Relaxed structures from a DFT study of Be on B's site in free-standing monolayer h-BN

They can include metastable forms and reference structures, such as a clean host or a free molecule. Learned potentials proposed many of the starting structures, and made any amorphous part.

A slab (B80BeN81, charge +1, net moment 2 μB), relaxed in HSE06:
162
Lattice="22.4557 0 0 -11.2278 19.4472 0 0 0 16" pbc="T T F"
B 9.984 0.003 7.65
B 12.473 0.003 7.632
N 9.982 1.442 7.646
N 12.475 1.442 7.631
B 11.229 2.163 7.634
B 13.72 2.164 7.645
N 11.229 3.603 7.631
N 13.722 3.603 7.643
B 9.983 4.324 7.638
B 12.475 4.324 7.633
N 9.982 5.763 7.633
N 12.476 5.763 7.633
B 8.736 6.483 7.641
B 11.229 6.483 7.631
B 13.722 6.483 7.644
N 8.735 7.923 7.635
N 11.229 7.923 7.634
N 13.723 7.923 7.647
B 7.488 8.643 7.639
B 9.982 8.642 7.636
B 12.476 8.642 7.644
N 4.992 10.084 7.642
N 7.487 10.083 7.637
N 9.982 10.082 7.646
B 3.744 10.804 7.644
B 6.239 10.801 7.638
B 8.734 10.8 7.649
N 1.249 12.245 7.646
N 3.743 12.244 7.635
N 6.237 12.241 7.642
B 2.496 12.964 7.636
B 4.99 12.961 7.639
N 0.001 14.406 7.643
N 2.496 14.406 7.631
N 4.989 14.403 7.648
B 1.247 15.126 7.634
B 3.741 15.124 7.64
N 1.247 16.567 7.63
N 3.741 16.566 7.646
B 0.001 17.288 7.638
B 2.492 17.288 7.635
N 0.001 18.728 7.634
N 2.492 18.728 7.637
B 7.497 0.003 7.711
B 14.961 0.003 7.665
N 7.49 1.443 7.705
N 14.968 1.443 7.668
B 6.247 2.165 7.746
B 8.738 2.164 7.668
B 16.211 2.165 7.71
N 6.242 3.604 7.723
N 8.735 3.603 7.658
N 16.216 3.604 7.7
B 4.999 4.327 7.749
B 7.491 4.325 7.678
B 14.967 4.325 7.665
B 17.459 4.327 7.733
N 4.995 5.765 7.711
N 7.488 5.763 7.661
N 14.97 5.764 7.659
N 17.463 5.765 7.709
B -3.749 6.492 7.723
B 3.751 6.491 7.719
B 6.243 6.485 7.673
B 16.215 6.485 7.677
N -3.744 7.928 7.699
N -1.248 7.927 7.72
N 1.25 7.927 7.714
N 3.746 7.927 7.684
N 6.24 7.924 7.653
N 16.217 7.924 7.671
B -4.992 8.646 7.681
B -2.497 8.648 7.7
B 0.001 8.648 7.704
B 2.499 8.647 7.686
B 4.995 8.645 7.658
B 14.97 8.643 7.66
N -4.989 10.084 7.679
N -2.494 10.086 7.684
N 0.001 10.085 7.678
N 2.497 10.085 7.66
N 12.476 10.082 7.659
N 14.971 10.083 7.67
B -6.237 10.801 7.68
B -3.742 10.804 7.681
B -1.247 10.806 7.675
B 1.249 10.806 7.661
B 11.229 10.799 7.666
B 13.724 10.8 7.676
N -6.234 12.241 7.695
N -3.741 12.244 7.681
N -1.246 12.245 7.664
N 8.734 12.241 7.671
N 11.229 12.241 7.7
N 13.724 12.241 7.706
B -7.48 12.955 7.718
B -4.987 12.961 7.696
B -2.493 12.964 7.672
B 0.001 12.965 7.651
B 7.483 12.955 7.668
B 9.981 12.957 7.711
B 12.477 12.956 7.731
N -4.987 14.403 7.712
N -2.493 14.406 7.673
N 7.48 14.395 7.699
B -3.738 15.124 7.696
B -1.245 15.126 7.656
B 6.234 15.117 7.686
N -3.738 16.566 7.704
N -1.245 16.567 7.653
N 6.233 16.563 7.719
B -4.978 17.287 7.749
B -2.489 17.288 7.677
B 4.981 17.287 7.685
N -2.489 18.728 7.675
N 4.979 18.728 7.698
B 5.016 0.003 7.825
B 17.443 0.003 7.771
N 4.998 1.443 7.818
N 17.461 1.443 7.775
B 18.707 2.165 7.846
N 3.749 3.606 7.821
N 18.709 3.606 7.801
B -2.509 4.342 7.82
B 2.511 4.342 7.831
N -2.5 5.774 7.764
N 0.001 5.771 7.796
N 2.503 5.774 7.766
B -1.252 6.493 7.76
B 1.254 6.493 7.759
N -7.477 14.394 7.758
N 9.98 14.399 7.774
N 12.478 14.399 7.797
B -8.722 15.103 7.815
B -6.231 15.116 7.752
B 8.724 15.104 7.771
B 11.229 15.118 7.844
N 8.718 16.542 7.849
N -6.23 16.563 7.787
B 7.471 17.278 7.811
N -4.976 18.727 7.757
N 7.457 18.726 7.849
B 3.751 2.166 7.877
N -1.26 3.629 7.901
N 1.262 3.629 7.91
B 0.001 4.341 7.876
N -8.715 16.541 7.895
B -7.468 17.277 7.868
N -7.454 18.726 7.904
N 2.504 1.445 7.999
N 19.953 1.445 7.971
B -1.261 2.201 8.022
B 1.262 2.202 8.035
N 11.228 16.557 7.968
B -9.952 17.254 8.018
B 9.952 17.256 7.994
B -8.69 19.438 8.032
B 8.692 19.438 7.995
N -0.001 1.544 8.194
N -9.891 18.674 8.191
N 9.889 18.674 8.168
Be 11.224 19.444 8.37

A slab (B80BeN81, net moment 1 μB), relaxed in HSE06:
162
Lattice="22.4557 0 0 -11.2278 19.4472 0 0 0 16" pbc="T T F"
B 9.982 0.001 7.634
B 12.474 0.001 7.631
N 9.981 1.442 7.643
N 12.474 1.442 7.639
B 11.228 2.163 7.64
N 11.228 3.603 7.646
N -4.99 10.085 7.64
N -2.495 10.085 7.623
N 0 10.084 7.617
N 2.495 10.084 7.623
N 4.99 10.085 7.641
B -3.743 10.805 7.626
B -1.248 10.805 7.609
B 1.248 10.805 7.608
B 3.743 10.805 7.625
N -3.741 12.244 7.622
N -1.247 12.244 7.593
N 1.247 12.244 7.592
N 3.741 12.243 7.62
B -2.494 12.964 7.606
B 0 12.965 7.588
B 2.495 12.964 7.604
N -2.493 14.404 7.61
N 0 14.404 7.586
N 2.493 14.404 7.606
B -1.247 15.125 7.598
B 1.247 15.125 7.596
B 3.74 15.124 7.645
N -1.246 16.566 7.606
N 1.246 16.566 7.603
B -2.492 17.286 7.639
B 0 17.287 7.606
B 2.492 17.286 7.634
N 0 18.727 7.616
N 2.491 18.727 7.645
B 7.492 0.001 7.701
B 14.963 0.001 7.692
N 7.489 1.442 7.706
N 14.967 1.442 7.698
B 8.735 2.163 7.671
B 13.721 2.163 7.665
B 16.214 2.162 7.749
N 6.241 3.604 7.736
N 8.734 3.603 7.67
N 13.721 3.603 7.664
N 16.214 3.604 7.728
B 7.488 4.324 7.693
B 9.981 4.324 7.655
B 12.474 4.324 7.652
B 14.967 4.324 7.686
N 4.994 5.765 7.717
N 7.487 5.764 7.678
N 9.981 5.764 7.656
N 12.475 5.764 7.654
N 14.969 5.764 7.672
N 17.462 5.765 7.711
B -3.749 6.491 7.71
B -1.252 6.49 7.738
B 1.252 6.49 7.739
B 3.749 6.491 7.715
B 6.241 6.486 7.684
B 8.735 6.485 7.664
B 11.228 6.485 7.657
B 13.721 6.485 7.661
B 16.214 6.486 7.679
N -3.745 7.928 7.667
N -1.248 7.926 7.677
N 1.248 7.926 7.678
N 3.745 7.928 7.669
N 6.24 7.925 7.664
N 8.734 7.925 7.665
N 11.228 7.925 7.666
N 13.722 7.925 7.662
N 16.216 7.925 7.661
B -4.993 8.647 7.654
B -2.497 8.647 7.653
B 0 8.646 7.656
B 2.497 8.647 7.655
B 4.993 8.647 7.656
B 7.487 8.646 7.664
B 9.981 8.646 7.673
B 12.475 8.646 7.673
B 14.968 8.646 7.662
N 7.486 10.085 7.67
N 9.981 10.085 7.696
N 12.475 10.085 7.696
N 14.97 10.085 7.67
B -6.238 10.804 7.66
B 6.238 10.804 7.659
B 8.734 10.806 7.699
B 11.228 10.806 7.719
B 13.722 10.806 7.7
N -6.235 12.242 7.676
N 6.235 12.242 7.673
N 8.732 12.244 7.737
N 13.723 12.244 7.739
B -7.482 12.961 7.729
B -4.989 12.963 7.657
B 4.989 12.963 7.653
B 7.483 12.961 7.726
N -4.985 14.402 7.678
N 4.985 14.402 7.672
B -6.232 15.12 7.749
B -3.74 15.124 7.651
B 6.232 15.12 7.742
N -3.738 16.565 7.668
N 3.738 16.565 7.661
B -4.983 17.283 7.737
B 4.984 17.284 7.728
N -2.491 18.727 7.651
N 4.978 18.726 7.743
B 5.009 -0.001 7.843
B 17.447 -0.001 7.833
N 4.999 1.443 7.838
N 17.457 1.443 7.828
B 6.242 2.162 7.758
N 3.748 3.606 7.835
N 18.708 3.606 7.827
B 2.51 4.341 7.839
B 4.997 4.326 7.761
B 17.459 4.326 7.753
B 19.946 4.341 7.834
N -2.502 5.775 7.757
N 0 5.769 7.781
N 2.502 5.775 7.761
N 11.228 12.245 7.771
B 9.98 12.967 7.793
B 12.475 12.967 7.795
N -7.477 14.396 7.777
N 7.477 14.396 7.772
N -6.226 16.56 7.792
N 6.226 16.56 7.784
N -4.978 18.726 7.752
B 3.75 2.161 7.901
B 18.706 2.161 7.892
N -1.262 3.629 7.917
N 1.262 3.629 7.92
B 0 4.338 7.877
N 9.979 14.402 7.876
N 12.477 14.402 7.878
B -8.723 15.114 7.873
B 8.723 15.114 7.868
B -7.473 17.274 7.908
B 7.473 17.274 7.9
N -7.453 18.722 7.945
N 7.453 18.723 7.936
N 2.505 1.447 8.032
N 19.951 1.447 8.025
B 1.278 2.2 8.043
B 21.178 2.2 8.04
B 11.228 15.129 7.954
N -8.709 16.541 7.965
N 8.709 16.541 7.959
N 11.228 16.562 8.104
B -9.948 17.273 8.136
B 9.947 17.273 8.132
B -8.703 19.42 8.105
B 8.703 19.42 8.098
N 0 1.539 8.196
N -9.881 18.675 8.303
N 9.88 18.675 8.297
Be 11.227 19.416 8.414

A slab (B80BeN81, charge +2, net moment 1 μB), relaxed in HSE06:
162
Lattice="22.4557 0 0 -11.2278 19.4472 0 0 0 16" pbc="T T F"
N 11.228 3.602 7.549
N 9.981 5.762 7.542
N 12.475 5.762 7.544
B 11.227 6.481 7.54
N 11.228 7.922 7.543
N 13.723 7.922 7.548
B 7.494 0.001 7.625
B 9.982 0.002 7.569
B 12.474 0 7.576
B 14.961 0.001 7.642
N 7.489 1.442 7.619
N 9.981 1.441 7.563
N 12.474 1.441 7.57
N 14.968 1.442 7.634
B 8.737 2.162 7.581
B 11.227 2.161 7.558
B 13.721 2.164 7.591
N 6.241 3.603 7.638
N 8.734 3.602 7.569
N 13.722 3.602 7.576
B 7.488 4.323 7.59
B 9.981 4.324 7.55
B 12.476 4.322 7.553
B 14.966 4.322 7.598
N 4.993 5.764 7.629
N 7.487 5.763 7.573
N 14.969 5.763 7.576
N 17.463 5.763 7.634
B 3.748 6.489 7.64
B 6.24 6.486 7.589
B 8.736 6.482 7.553
B 13.722 6.484 7.553
B 16.216 6.483 7.591
B 18.706 6.488 7.641
N -3.745 7.926 7.6
N -1.248 7.924 7.627
N 1.249 7.925 7.629
N 3.745 7.926 7.604
N 6.239 7.923 7.574
N 8.734 7.923 7.552
N 16.217 7.923 7.569
B -4.992 8.646 7.575
B -2.496 8.645 7.599
B -0.001 8.645 7.612
B 2.497 8.647 7.603
B 4.994 8.644 7.582
B 7.485 8.642 7.564
B 9.98 8.644 7.553
B 12.477 8.641 7.551
B 14.968 8.642 7.558
N -4.99 10.083 7.564
N -2.495 10.084 7.573
N 0 10.084 7.581
N 2.495 10.084 7.581
N 4.99 10.084 7.577
N 7.485 10.082 7.575
N 9.981 10.082 7.574
N 12.475 10.082 7.57
N 14.97 10.082 7.564
B -6.236 10.801 7.569
B -3.744 10.803 7.566
B -1.248 10.806 7.57
B 1.249 10.804 7.575
B 3.742 10.803 7.578
B 6.237 10.803 7.583
B 8.734 10.8 7.591
B 11.227 10.8 7.592
B 13.723 10.802 7.582
N -6.236 12.241 7.588
N -3.742 12.244 7.566
N -1.247 12.244 7.56
N 1.247 12.245 7.566
N 3.742 12.244 7.582
N 6.236 12.241 7.606
N 8.733 12.241 7.632
N 11.228 12.241 7.641
N 13.723 12.242 7.62
B -4.989 12.963 7.586
B -2.493 12.964 7.563
B -0.001 12.964 7.561
B 2.495 12.965 7.576
B 4.99 12.961 7.605
B 7.481 12.956 7.643
B 14.972 12.956 7.626
N -4.989 14.404 7.609
N -2.495 14.405 7.569
N 0 14.405 7.561
N 2.495 14.405 7.583
N 4.989 14.403 7.631
B -3.742 15.124 7.594
B -1.247 15.127 7.564
B 1.248 15.125 7.571
B 3.739 15.123 7.613
N -3.74 16.566 7.609
N -1.247 16.566 7.566
N 1.247 16.566 7.575
N 3.74 16.566 7.629
B -2.491 17.286 7.586
B -0.001 17.286 7.567
B 2.492 17.288 7.6
N -2.491 18.727 7.587
N 0 18.727 7.565
N 2.492 18.727 7.601
N 4.997 1.443 7.745
B 6.245 2.166 7.663
B 16.212 2.164 7.68
N 16.215 3.603 7.65
B 4.998 4.325 7.669
B 17.459 4.326 7.679
N -2.501 5.771 7.696
N 0 5.767 7.729
N 2.501 5.771 7.693
B -1.252 6.49 7.683
B 1.253 6.489 7.683
B 9.98 12.958 7.673
B 12.476 12.957 7.666
N -7.48 14.395 7.677
N 7.479 14.395 7.696
N 12.476 14.399 7.748
B -6.233 15.117 7.664
B 6.234 15.118 7.686
N -6.233 16.564 7.708
N 6.233 16.563 7.732
B -4.982 17.288 7.663
B 4.982 17.287 7.685
N -4.979 18.727 7.675
N 4.979 18.727 7.697
B 5.014 0.003 7.754
B 17.443 0.004 7.776
N 17.46 1.442 7.764
B 3.751 2.165 7.813
B 18.705 2.164 7.83
N 3.748 3.605 7.751
N 18.708 3.605 7.763
B 0 4.339 7.828
B 2.51 4.34 7.768
B 19.946 4.339 7.774
N 9.979 14.399 7.756
B 8.725 15.104 7.772
B 11.227 15.117 7.819
B 13.731 15.104 7.757
B -7.47 17.278 7.811
B 7.469 17.277 7.833
N -7.458 18.727 7.85
N -1.26 3.624 7.867
N 1.261 3.625 7.863
N -8.719 16.543 7.851
N 8.718 16.542 7.869
N 7.458 18.726 7.872
N 2.504 1.445 7.953
N 19.953 1.444 7.97
B -1.265 2.201 8.01
B 1.267 2.201 8.003
N 11.228 16.557 7.961
B -9.954 17.251 8
B 9.953 17.252 8.014
B -8.688 19.442 7.997
B 8.69 19.44 8.018
N 0.001 1.542 8.208
N -9.891 18.676 8.202
N 9.891 18.675 8.219
Be -11.228 19.445 8.46

A slab (B80BeN81, charge -1), relaxed in r2SCAN+rVV10:
162
Lattice="22.4948 0 0 -11.2474 19.4811 0 0 0 16" pbc="T T F"
N -1.249 12.266 7.642
N 1.249 12.266 7.643
B 0 12.987 7.64
N 0 14.429 7.642
B 9.999 -0.001 7.699
B 12.496 -0.001 7.704
N 9.999 1.443 7.71
N 12.496 1.443 7.715
B 8.747 2.163 7.733
B 11.248 2.164 7.712
B 13.749 2.163 7.743
N 8.749 3.608 7.732
N 11.248 3.608 7.716
N 13.746 3.608 7.742
B 9.997 4.328 7.72
B 12.498 4.328 7.725
N 7.499 5.773 7.732
N 9.998 5.772 7.717
N 12.497 5.772 7.721
N 14.996 5.773 7.743
B 6.247 6.493 7.734
B 8.747 6.493 7.72
B 11.248 6.494 7.718
B 13.748 6.493 7.726
B 16.248 6.493 7.745
N -3.751 7.942 7.719
N -1.25 7.945 7.722
N 1.25 7.945 7.719
N 3.751 7.942 7.711
N 6.249 7.937 7.71
N 8.748 7.936 7.715
N 11.247 7.936 7.72
N 13.747 7.936 7.72
N 16.246 7.937 7.718
B -4.999 8.659 7.707
B -2.499 8.661 7.702
B 0 8.661 7.7
B 2.5 8.661 7.697
B 4.999 8.659 7.7
B 7.498 8.658 7.711
B 9.998 8.659 7.722
B 12.497 8.659 7.724
B 14.997 8.658 7.716
N -4.998 10.102 7.688
N -2.499 10.104 7.67
N 0 10.105 7.663
N 2.499 10.104 7.667
N 4.998 10.102 7.685
N 7.498 10.1 7.713
N 9.998 10.1 7.737
N 12.497 10.1 7.738
N 14.997 10.1 7.715
B -6.247 10.822 7.704
B -3.748 10.823 7.673
B -1.249 10.824 7.657
B 1.25 10.824 7.656
B 3.749 10.823 7.672
B 6.248 10.822 7.703
B 8.748 10.825 7.739
B 13.747 10.825 7.739
N -6.244 12.261 7.713
N -3.746 12.265 7.667
N 3.747 12.265 7.669
N 6.244 12.261 7.716
B -4.997 12.986 7.696
B -2.498 12.987 7.654
B 2.498 12.987 7.656
B 4.997 12.986 7.701
N -4.992 14.426 7.714
N -2.496 14.428 7.659
N 2.496 14.428 7.663
N 4.992 14.426 7.723
B -3.746 15.15 7.694
B -1.249 15.151 7.653
B 1.249 15.151 7.656
B 3.746 15.15 7.702
N -3.742 16.591 7.712
N -1.247 16.593 7.664
N 1.248 16.593 7.668
N 3.742 16.591 7.723
B -2.497 17.315 7.693
B 0 17.316 7.67
B 2.497 17.315 7.701
N -2.494 18.758 7.708
N 0 18.758 7.684
N 2.494 18.758 7.718
B 7.503 -0.002 7.754
B 14.992 -0.002 7.769
N 7.502 1.443 7.762
N 14.993 1.443 7.778
B 6.245 2.162 7.814
B 16.25 2.162 7.831
N 6.251 3.609 7.792
N 16.244 3.609 7.809
B 4.995 4.327 7.815
B 7.496 4.327 7.75
B 14.999 4.327 7.763
B 17.5 4.327 7.831
N -2.504 5.787 7.813
N 0 5.789 7.832
N 2.504 5.787 7.804
N 5 5.775 7.765
N 17.495 5.775 7.778
B -3.75 6.498 7.769
B -1.25 6.5 7.788
B 1.25 6.5 7.784
B 3.75 6.498 7.758
B 11.247 10.826 7.757
N 8.746 12.263 7.772
N 11.247 12.263 7.801
N 13.749 12.263 7.77
B -7.495 12.984 7.76
B 7.495 12.984 7.765
B 9.998 12.992 7.824
B 12.497 12.992 7.822
N -7.487 14.419 7.803
N 7.487 14.419 7.812
B -6.243 15.148 7.779
B 6.243 15.148 7.79
N -6.233 16.586 7.822
N 6.233 16.586 7.838
B -4.993 17.313 7.777
B 4.993 17.313 7.792
N -4.983 18.756 7.798
N 4.983 18.756 7.816
N 5.006 1.443 7.891
N 17.489 1.443 7.91
N 3.753 3.613 7.893
N 18.742 3.613 7.909
B -2.502 4.341 7.905
B 0 4.342 7.943
B 2.502 4.341 7.895
N 9.995 14.424 7.903
N 12.5 14.424 7.899
B -8.738 15.143 7.895
B 8.739 15.143 7.904
B -7.487 17.31 7.933
B -6.237 19.477 7.889
B 6.237 19.477 7.908
B 3.74 2.159 7.964
B 18.755 2.159 7.982
N -1.261 3.644 7.995
N 1.261 3.644 7.988
B 11.248 15.163 7.973
N -8.722 16.567 7.984
N 8.722 16.566 7.997
B 7.487 17.31 7.95
N -7.461 18.751 7.98
N 7.461 18.751 8
N 2.508 1.448 8.104
N 19.987 1.448 8.119
B -1.24 2.192 8.147
B 1.241 2.192 8.14
N 11.248 16.585 8.112
B -9.969 17.31 8.139
B 9.969 17.31 8.148
B -8.728 19.459 8.135
B 8.728 19.459 8.151
N 0.001 1.554 8.289
N -9.901 18.704 8.283
N 9.902 18.704 8.295
Be 0.001 0 8.36

A slab (B80BeN81, charge -1), relaxed in HSE06:
162
Lattice="22.4557 0 0 -11.2278 19.4472 0 0 0 16" pbc="T T F"
N -2.495 10.086 7.634
N 0 10.087 7.625
N 2.495 10.086 7.631
B -3.742 10.804 7.64
B -1.247 10.805 7.616
B 1.247 10.805 7.615
B 3.742 10.804 7.636
N -3.74 12.244 7.638
N -1.247 12.245 7.599
N 1.247 12.245 7.597
N 3.74 12.244 7.633
B -2.494 12.964 7.621
B 0 12.965 7.596
B 2.494 12.965 7.617
N -2.492 14.404 7.633
N 0 14.404 7.601
N 2.492 14.404 7.63
B -1.247 15.125 7.622
B 1.247 15.125 7.621
N -1.246 16.565 7.641
N 1.246 16.565 7.639
B 0 17.286 7.645
B 9.981 -0.001 7.683
B 12.475 -0.001 7.683
N 9.981 1.44 7.692
N 12.475 1.44 7.691
B 8.731 2.16 7.724
B 11.228 2.16 7.686
B 13.725 2.16 7.724
N 8.733 3.601 7.715
N 11.228 3.601 7.683
N 13.723 3.601 7.715
B 7.482 4.32 7.741
B 9.979 4.321 7.69
B 12.477 4.321 7.69
B 14.974 4.32 7.742
N 7.486 5.762 7.713
N 9.98 5.762 7.68
N 12.475 5.762 7.68
N 14.97 5.762 7.713
B 6.236 6.481 7.719
B 8.732 6.482 7.688
B 11.228 6.482 7.677
B 13.724 6.482 7.689
B 16.22 6.481 7.721
N -3.744 7.928 7.697
N -1.248 7.931 7.706
N 1.248 7.931 7.705
N 3.744 7.928 7.694
N 6.238 7.923 7.685
N 8.733 7.923 7.681
N 11.228 7.923 7.681
N 13.723 7.923 7.682
N 16.218 7.923 7.688
B -4.99 8.644 7.678
B -2.495 8.645 7.677
B 0 8.646 7.677
B 2.495 8.645 7.674
B 4.99 8.644 7.675
B 7.485 8.643 7.682
B 9.98 8.645 7.689
B 12.476 8.645 7.69
B 14.971 8.643 7.684
N -4.989 10.084 7.657
N 4.989 10.084 7.653
N 7.485 10.083 7.687
N 9.98 10.083 7.715
N 12.476 10.083 7.716
N 14.971 10.083 7.69
B -6.237 10.803 7.681
B 6.237 10.804 7.677
B 8.733 10.806 7.722
B 11.228 10.807 7.743
B 13.723 10.806 7.724
N -6.234 12.241 7.702
N 6.234 12.241 7.699
B -4.988 12.964 7.683
B 4.988 12.964 7.679
N -4.983 14.401 7.715
N 4.984 14.401 7.712
B -3.74 15.124 7.686
B 3.74 15.124 7.684
N -3.735 16.563 7.715
N 3.736 16.563 7.714
B -2.493 17.285 7.685
B 2.493 17.285 7.683
N -2.49 18.725 7.704
N 0 18.726 7.662
N 2.49 18.725 7.703
B 7.489 -0.002 7.765
B 14.966 -0.002 7.766
N 7.488 1.44 7.77
N 14.968 1.44 7.772
B 6.234 2.158 7.831
B 16.222 2.158 7.835
N 6.24 3.602 7.801
N 16.216 3.602 7.804
B 4.986 4.319 7.829
B 17.47 4.319 7.832
N -2.5 5.777 7.82
N 0 5.78 7.847
N 2.5 5.777 7.817
N 4.991 5.765 7.765
N 17.464 5.765 7.768
B -3.743 6.487 7.76
B -1.248 6.489 7.791
B 1.248 6.489 7.79
B 3.743 6.487 7.758
N 8.731 12.242 7.77
N 11.228 12.242 7.805
N 13.725 12.242 7.772
B -7.482 12.962 7.765
B 7.482 12.962 7.763
B 9.98 12.969 7.834
B 12.476 12.969 7.835
N -7.474 14.394 7.825
N 7.474 14.394 7.825
B -6.232 15.122 7.798
B 6.232 15.122 7.798
B -4.984 17.283 7.797
B 4.984 17.283 7.799
N -4.975 18.723 7.824
N 4.975 18.723 7.827
N 4.997 1.441 7.924
N 17.458 1.441 7.93
N 3.747 3.607 7.922
N 18.709 3.607 7.927
B -2.498 4.335 7.926
B 2.498 4.335 7.922
N 9.977 14.399 7.928
N 12.479 14.399 7.928
B -8.723 15.117 7.928
B 8.723 15.117 7.93
N -6.222 16.557 7.853
N 6.222 16.557 7.855
B -6.225 19.443 7.925
B 6.225 19.443 7.931
B 3.733 2.156 8
B 18.722 2.156 8.007
N -1.259 3.639 8.027
N 1.259 3.639 8.024
B 0 4.335 7.972
B 11.228 15.136 8.006
N -8.706 16.537 8.028
N 8.706 16.537 8.032
B -7.473 17.279 7.975
B 7.473 17.279 7.981
N -7.447 18.718 8.026
N 7.447 18.718 8.034
N 2.505 1.446 8.147
N 19.951 1.446 8.155
B -1.239 2.19 8.185
B 1.24 2.19 8.181
N 11.228 16.555 8.152
B -9.951 17.279 8.184
B 9.951 17.279 8.188
B -8.711 19.426 8.181
B 8.711 19.426 8.19
N 0 1.553 8.331
N -9.883 18.671 8.33
N 9.883 18.671 8.338
Be 0 0 8.404

A slab (B80BeN81, charge -2, net moment 1 μB), relaxed in r2SCAN+rVV10:
162
Lattice="22.4948 0 0 -11.2474 19.4811 0 0 0 16" pbc="T T F"
N -2.499 10.104 7.633
N 0 10.104 7.627
N 2.499 10.104 7.632
B -3.749 10.823 7.637
B -1.25 10.824 7.618
B 1.25 10.824 7.618
B 3.749 10.823 7.636
N -3.747 12.265 7.632
N -1.249 12.266 7.602
N 1.249 12.266 7.602
N 3.747 12.265 7.631
B -2.498 12.987 7.618
B 0 12.987 7.6
B 2.499 12.987 7.617
N -2.497 14.429 7.625
N 0 14.429 7.601
N 2.497 14.429 7.625
B -1.249 15.151 7.617
B 1.249 15.151 7.617
N -1.248 16.593 7.63
N 1.248 16.593 7.63
B 0 17.316 7.635
B 7.503 -0.002 7.743
B 9.999 0 7.67
B 12.496 0 7.67
B 14.992 -0.001 7.744
N 9.998 1.443 7.681
N 12.497 1.443 7.681
B 8.746 2.163 7.712
B 11.247 2.164 7.679
B 13.748 2.164 7.712
N 8.749 3.608 7.708
N 11.248 3.608 7.681
N 13.746 3.608 7.708
B 7.496 4.327 7.732
B 9.997 4.328 7.688
B 12.498 4.328 7.688
B 14.999 4.328 7.732
N 7.499 5.772 7.708
N 9.998 5.772 7.683
N 12.497 5.772 7.683
N 14.996 5.772 7.708
B -3.75 6.498 7.746
B 3.75 6.498 7.745
B 6.247 6.492 7.712
B 8.747 6.493 7.689
B 11.248 6.493 7.68
B 13.748 6.493 7.689
B 16.248 6.493 7.713
N -3.75 7.942 7.689
N -1.25 7.944 7.697
N 1.25 7.944 7.697
N 3.751 7.942 7.688
N 6.249 7.937 7.682
N 8.748 7.936 7.682
N 11.248 7.936 7.683
N 13.747 7.936 7.682
N 16.246 7.937 7.683
B -4.999 8.659 7.672
B -2.499 8.66 7.671
B 0 8.661 7.672
B 2.5 8.66 7.67
B 4.999 8.659 7.671
B 7.498 8.658 7.679
B 9.998 8.659 7.689
B 12.497 8.659 7.689
B 14.997 8.658 7.68
N -4.998 10.101 7.652
N 4.998 10.101 7.651
N 7.498 10.1 7.682
N 9.998 10.101 7.708
N 12.497 10.101 7.709
N 14.997 10.1 7.683
B -6.248 10.822 7.672
B 6.248 10.822 7.671
B 8.748 10.824 7.712
B 11.248 10.825 7.733
B 13.747 10.824 7.713
N -6.245 12.262 7.688
N 6.245 12.262 7.687
B -7.495 12.984 7.745
B -4.997 12.986 7.669
B 4.997 12.986 7.669
B 7.495 12.984 7.744
N -4.992 14.426 7.695
N 4.993 14.426 7.695
B -3.747 15.15 7.67
B 3.747 15.15 7.67
N -3.742 16.592 7.694
N 3.742 16.592 7.694
B -2.497 17.315 7.668
B 2.497 17.315 7.668
N -2.494 18.758 7.686
N 0 18.759 7.65
N 2.494 18.758 7.686
N 7.501 1.443 7.752
N 14.994 1.443 7.752
B 6.245 2.162 7.812
B 16.25 2.162 7.813
N 6.25 3.608 7.786
N 16.245 3.609 7.787
B 4.995 4.327 7.813
B 17.5 4.327 7.814
N -2.504 5.787 7.801
N 0 5.789 7.828
N 2.504 5.787 7.8
N 5 5.774 7.753
N 17.495 5.774 7.754
B -1.25 6.5 7.775
B 1.25 6.5 7.775
N 8.747 12.263 7.752
N 11.248 12.264 7.787
N 13.749 12.263 7.753
B 9.998 12.991 7.813
B 12.497 12.992 7.813
N -7.488 14.419 7.799
N 7.488 14.419 7.799
B -6.243 15.148 7.772
B 6.243 15.148 7.772
N -6.234 16.586 7.824
N 6.234 16.587 7.825
B -4.993 17.314 7.771
B 4.993 17.314 7.772
N -4.984 18.756 7.797
N 4.984 18.756 7.798
N 5.005 1.443 7.901
N 17.489 1.443 7.903
N 3.753 3.613 7.903
N 18.742 3.613 7.905
B -2.502 4.342 7.904
B 2.502 4.341 7.903
N 9.995 14.424 7.903
N 12.5 14.424 7.903
B -8.738 15.143 7.902
B 8.739 15.143 7.902
B -7.487 17.31 7.949
B -6.236 19.477 7.9
B 6.236 19.477 7.902
B 3.74 2.159 7.982
B 18.755 2.159 7.984
N -1.261 3.644 8.007
N 1.261 3.644 8.006
B 0 4.343 7.953
B 11.248 15.162 7.982
N -8.722 16.567 8.003
N 8.722 16.567 8.004
B 7.487 17.31 7.95
N -7.461 18.751 8.002
N 7.461 18.751 8.004
N 2.509 1.448 8.133
N 19.986 1.448 8.135
N 11.247 16.584 8.133
B -1.241 2.193 8.171
B 1.241 2.193 8.17
B -9.968 17.31 8.167
B 9.968 17.31 8.168
B -8.727 19.459 8.167
B 8.727 19.459 8.169
N 0 1.555 8.327
N -9.9 18.703 8.322
N 9.9 18.703 8.324
Be 0 0 8.4
